Relaxed structures: Immm RbO(001) on F-43m InP(110)

1 cell of RbO(001) on 1 of InP(110), with [100] along [1-10]; the film is strained by +0.5% and −1.1% in the plane and +0.3% along its normal. The learned potential PET-MAD placed the film on the substrate, for up to three pairs of terminations. DFT then relaxed up to 6 Å on each side of the interface, with the rest of the substrate held and the rest of the film rigid, and the same atoms of each slab alone.

The interface (11 In, 12 O, 11 P and 12 Rb atoms), relaxed in r2SCAN+rVV10:
46
Lattice="4.162 0 0 0 5.886 0 0 0 57.6" pbc="T T F"
P 2.079 4.235 6.846
In 4.16 5.468 7.507
In 2.084 2.93 9.067
P 0.002 1.466 9.167
P 2.082 4.383 11.2
In 0.002 5.865 11.261
P 0 1.472 13.307
In 2.081 2.943 13.307
In 0 0 15.388
P 2.081 4.415 15.388
P 0 1.472 17.469
In 2.081 2.943 17.469
In 0 0 19.55
P 2.081 4.415 19.55
P 0 1.472 21.631
In 2.081 2.943 21.631
P 2.083 4.388 23.739
In 0.002 5.865 23.689
P 0.003 1.468 25.784
In 2.084 2.958 25.878
In 0.005 5.417 27.376
P 2.086 4.244 28.109
Rb 2.116 1.469 30.219
O 0.037 0.615 31.806
O 0.037 2.074 31.894
Rb 0.07 4.286 33.387
Rb 2.122 1.32 33.553
O 2.157 3.529 35.237
O 2.156 5.016 35.241
Rb 0.079 4.272 36.937
Rb 2.16 1.329 37.018
O 0.076 0.578 38.739
O 0.082 2.081 38.739
Rb 2.16 1.329 40.46
Rb 0.079 4.272 40.542
O 2.157 3.521 42.263
O 2.163 5.024 42.263
Rb 0.079 4.272 43.984
Rb 2.16 1.329 44.065
O 0.075 0.574 45.768
O 0.078 2.079 45.77
Rb 0.073 4.273 47.481
Rb 2.159 1.327 47.561
O 2.15 3.515 49.204
O 2.151 5.026 49.207
Rb 0.069 4.263 50.765

The strained slab of Immm RbO(001) alone (12 O and 12 Rb atoms), relaxed in r2SCAN+rVV10:
24
Lattice="4.162 0 0 0 5.886 0 0 0 33.6" pbc="T T F"
Rb 2.163 1.337 6.552
O 0.083 0.59 8.076
O 0.083 2.092 8.073
Rb 0.09 4.285 9.718
Rb 2.165 1.344 9.841
O 2.174 3.539 11.529
O 2.174 5.035 11.527
Rb 0.094 4.288 13.237
Rb 2.175 1.345 13.318
O 0.091 0.594 15.039
O 0.097 2.096 15.039
Rb 2.175 1.345 16.761
Rb 0.094 4.288 16.842
O 2.172 3.537 18.563
O 2.178 5.039 18.563
Rb 0.094 4.288 20.284
Rb 2.175 1.345 20.365
O 0.09 0.589 22.068
O 0.093 2.094 22.071
Rb 0.088 4.288 23.781
Rb 2.174 1.343 23.861
O 2.165 3.53 25.504
O 2.166 5.042 25.507
Rb 0.084 4.278 27.065
